Relaxed crystal structures

Bi2SeS2 (R-3m), relaxed in HSE06+D3:
{"group": "R-3m", "cell": {"a": 4.017, "c": 27.677}, "sites": [["Bi", "6c", 0, 0, 0.4037], ["Se", "3a", 0, 0, 0], ["S", "6c", 0, 0, 0.2127]]}

As2SeS2 (R-3m), relaxed in HSE06+D3:
{"group": "R-3m", "cell": {"a": 3.613, "c": 26.649}, "sites": [["As", "6c", 0, 0, 0.3999], ["Se", "3a", 0, 0, 0], ["S", "6c", 0, 0, 0.2174]]}

Sb2TeS2 (R-3m), relaxed in HSE06+D3:
{"group": "R-3m", "cell": {"a": 3.96, "c": 28.237}, "sites": [["Sb", "6c", 0, 0, 0.4069], ["Te", "3a", 0, 0, 0], ["S", "6c", 0, 0, 0.2123]]}

Sb2TeS2 (R3m), relaxed in HSE06+D3:
{"group": "R3m", "cell": {"a": 3.964, "c": 27.641}, "sites": [["Sb", "3a", 0, 0, 0], ["Sb", "3a", 0, 0, 0.2093], ["Te", "3a", 0, 0, 0.3977], ["S", "3a", 0, 0, 0.6029], ["S", "3a", 0, 0, 0.8265]]}

Bi2TeS2 (R-3m), relaxed in HSE06+D3:
{"group": "R-3m", "cell": {"a": 4.098, "c": 28.22}, "sites": [["Bi", "6c", 0, 0, 0.4087], ["Te", "3a", 0, 0, 0], ["S", "6c", 0, 0, 0.2106]]}

Sb2SeS2 (R-3m), relaxed in HSE06+D3:
{"group": "R-3m", "cell": {"a": 3.884, "c": 27.379}, "sites": [["Sb", "6c", 0, 0, 0.4027], ["Se", "3a", 0, 0, 0], ["S", "6c", 0, 0, 0.2132]]}

Sb2SeS2 (Cm), no spin, relaxed in HSE06+D3:
{"group": "Cm", "cell": {"a": 6.738, "b": 11.675, "c": 9.489, "beta": 103.72}, "sites": [["Sb", "2a", 0, 0, 0], ["Sb", "2a", 0.1972, 0, 0.5858], ["Sb", "4b", 0.0172, 0.3387, 0.0021], ["Sb", "4b", 0.2106, 0.3287, 0.5844], ["Se", "2a", 0.615, 0, 0.8074], ["Se", "4b", 0.1059, 0.1666, 0.7853], ["S", "2a", 0.41, 0, 0.1545], ["S", "2a", 0.8366, 0, 0.4357], ["S", "4b", 0.3151, 0.1734, 0.4328], ["S", "4b", 0.3894, 0.3389, 0.1513]]}

Sb2TeSe2 (R-3m), relaxed in r2SCAN+D3:
{"group": "R-3m", "cell": {"a": 4.113, "c": 29.564}, "sites": [["Sb", "6c", 0, 0, 0.4029], ["Te", "3a", 0, 0, 0], ["Se", "6c", 0, 0, 0.2132]]}
